Relaxed surfaces of AgSe (Pbca)

Miller indices refer to the conventional cell with roughly a = 6.1 Å, b = 7.7 Å, c = 7.9 Å. A slab's termination, or an adsorbate's site, needn't be the most stable one. Unless it was free, the lattice is the bulk crystal's, which may come from another functional.

A (001) slab (16 Ag and 16 Se atoms), relaxed in r2SCAN:
32
Lattice="6.0172 0 0 0 7.7915 0 0 0 28.2878" pbc="T T F"
Se 3.695 0.337 7.365
Se 5.33 4.233 7.365
Ag 3.141 2.799 7.972
Ag 5.885 6.694 7.972
Se 0.781 3.25 9.032
Se 2.228 7.146 9.032
Ag 5.291 1.2 9.439
Ag 3.734 5.096 9.439
Ag 2.623 1.088 10.983
Ag 0.385 4.984 10.983
Se 3.784 3.374 11.456
Se 5.242 7.27 11.456
Se 0.796 0.574 12.947
Se 2.212 4.47 12.947
Ag 5.766 2.958 13.207
Ag 3.26 6.854 13.207
Ag 2.757 2.958 15.08
Ag 0.252 6.854 15.08
Se 3.805 0.574 15.341
Se 5.221 4.47 15.341
Se 0.775 3.374 16.832
Se 2.233 7.27 16.832
Ag 5.632 1.088 17.304
Ag 3.394 4.984 17.304
Ag 2.283 1.2 18.848
Ag 0.726 5.096 18.848
Se 3.789 3.25 19.256
Se 5.236 7.146 19.256
Ag 0.132 2.799 20.316
Ag 2.876 6.694 20.316
Se 0.687 0.337 20.923
Se 2.322 4.233 20.923

A (100) slab (16 Ag and 16 Se atoms), relaxed in r2SCAN:
32
Lattice="7.7915 0 0 0 7.85 0 0 0 24.9632" pbc="T T F"
Se 4.417 3.093 7.085
Se 7.271 7.018 7.085
Ag 2.757 1.419 8.015
Ag 1.139 5.344 8.015
Ag 6.489 2.661 8.489
Ag 5.199 6.586 8.489
Se 0.426 0.725 8.676
Se 3.47 4.65 8.676
Se 4.401 0.68 10.198
Se 7.286 4.605 10.198
Ag 2.959 2.92 10.702
Ag 0.937 6.845 10.702
Ag 6.711 1.101 11.306
Ag 4.977 5.026 11.306
Se 0.582 3.103 11.783
Se 3.314 7.028 11.783
Se 4.478 3.103 13.18
Se 7.21 7.028 13.18
Ag 2.815 1.101 13.658
Ag 1.081 5.026 13.658
Ag 6.854 2.92 14.262
Ag 4.833 6.845 14.262
Se 0.506 0.68 14.765
Se 3.39 4.605 14.765
Se 4.321 0.725 16.287
Se 7.366 4.65 16.287
Ag 2.593 2.661 16.475
Ag 1.303 6.586 16.475
Ag 6.652 1.419 16.948
Ag 5.035 5.344 16.948
Se 0.521 3.093 17.878
Se 3.375 7.018 17.878

A (010) slab (16 Ag and 16 Se atoms), relaxed in r2SCAN:
32
Lattice="6.0172 0 0 0 7.85 0 0 0 28.1155" pbc="T T F"
Se 3.684 0.722 7.497
Se 0.676 3.202 7.497
Ag 2.703 4.598 8.008
Ag 5.712 7.177 8.008
Se 5.199 4.68 8.692
Se 2.191 7.095 8.692
Ag 0.534 1.575 9.483
Ag 3.543 2.35 9.483
Ag 0.234 4.906 11.092
Ag 3.243 6.869 11.092
Se 5.264 0.77 11.566
Se 2.256 3.155 11.566
Se 3.809 4.728 12.619
Se 0.8 7.047 12.619
Ag 2.62 1.142 13.219
Ag 5.629 2.783 13.219
Ag 2.62 5.067 14.897
Ag 5.629 6.708 14.897
Se 3.809 0.803 15.496
Se 0.8 3.122 15.496
Se 5.264 4.695 16.55
Se 2.256 7.08 16.55
Ag 0.234 0.981 17.024
Ag 3.243 2.944 17.024
Ag 0.534 5.5 18.632
Ag 3.543 6.275 18.632
Se 5.199 0.755 19.424
Se 2.191 3.17 19.424
Ag 2.703 0.673 20.108
Ag 5.712 3.252 20.108
Se 3.684 4.647 20.619
Se 0.676 7.127 20.619

A (111) slab (24 Ag and 24 Se atoms), relaxed in r2SCAN with the first 18 atoms held:
48
Lattice="9.8445 0 0 3.6778 9.1816 0 0 0 26.651" pbc="T T F"
Ag 5.318 1.908 11.272
Ag 8.635 4.357 11.308
Ag 9.865 1.655 11.687
Ag 3.338 4.105 11.723
Se 2.537 1.597 12.335
Ag 7.157 8.305 12.368
Ag 11.704 8.053 12.783
Se 10.141 5.85 12.892
Se 4.376 7.505 13.134
Se 6.52 0.966 13.376
Se 8.302 2.576 13.691
Se 4.279 5.219 13.932
Se 8.359 6.874 14.175
Ag 6.796 4.671 14.283
Se 2.44 1.945 14.731
Ag 11.343 4.419 14.699
Ag 5.318 8.619 15.343
Ag 4.957 1.887 15.379
Se 6.281 3.842 6.973
Ag 8.604 3.786 7.9
Ag 6.849 5.865 8.498
Ag 6.793 1.841 8.662
Se 3.848 8.355 8.765
Ag 4.603 4.071 8.932
Se 4.379 0.726 9.04
Ag 1.858 1.078 9.15
Se 10.457 3.369 9.463
Se 2.266 5.128 9.544
Se 8.02 7.64 9.92
Se 8.281 0.199 10.091
Ag 10.524 7.116 10.317
Ag 5 6.849 10.485
Se 6.119 4.524 11.201
Ag 9.881 8.41 15.707
Ag 9.603 1.804 15.809
Se 12.39 8.296 16.363
Ag 3.414 5.827 16.457
Ag 8.223 5.693 16.77
Se 6.469 3.631 16.902
Se 10.667 5.08 17.196
Se 6.711 7.767 17.428
Se 4.765 0.264 17.727
Ag 3.078 2.271 17.93
Ag 7.623 1.757 18.098
Se 10.393 2.829 18.136
Se 4.635 4.398 18.193
Ag 1.238 0.175 18.369
Se 12.31 8.719 18.751
